Relaxed structures: NiAl with Ag on 1 of 10 Ni sites

The cell and atoms relaxed within their starting symmetry. The learned potential PET-MAD chose the sites of any additives.

The crystal (AgAl10Ni9), relaxed in r2SCAN:
{"group": "P-1", "cell": {"a": 6.473, "b": 6.477, "c": 6.483, "alpha": 90.07, "beta": 101.56, "gamma": 113.61}, "sites": [["Ag", "1a", 0, 0, 0], ["Al", "2i", 0.248, 0.6005, 0.5496], ["Al", "2i", 0.2579, 0.4151, 0.9457], ["Al", "2i", 0.2582, 0.0003, 0.7413], ["Al", "2i", 0.2585, 0.7907, 0.1558], ["Al", "2i", 0.2588, 0.2069, 0.3641], ["Ni", "1f", 0.5, 0, 0.5], ["Ni", "2i", 0.0005, 0.8, 0.4008], ["Ni", "2i", 0.0017, 0.4006, 0.2003], ["Ni", "2i", 0.4968, 0.1939, 0.102], ["Ni", "2i", 0.4991, 0.5919, 0.2976]]}
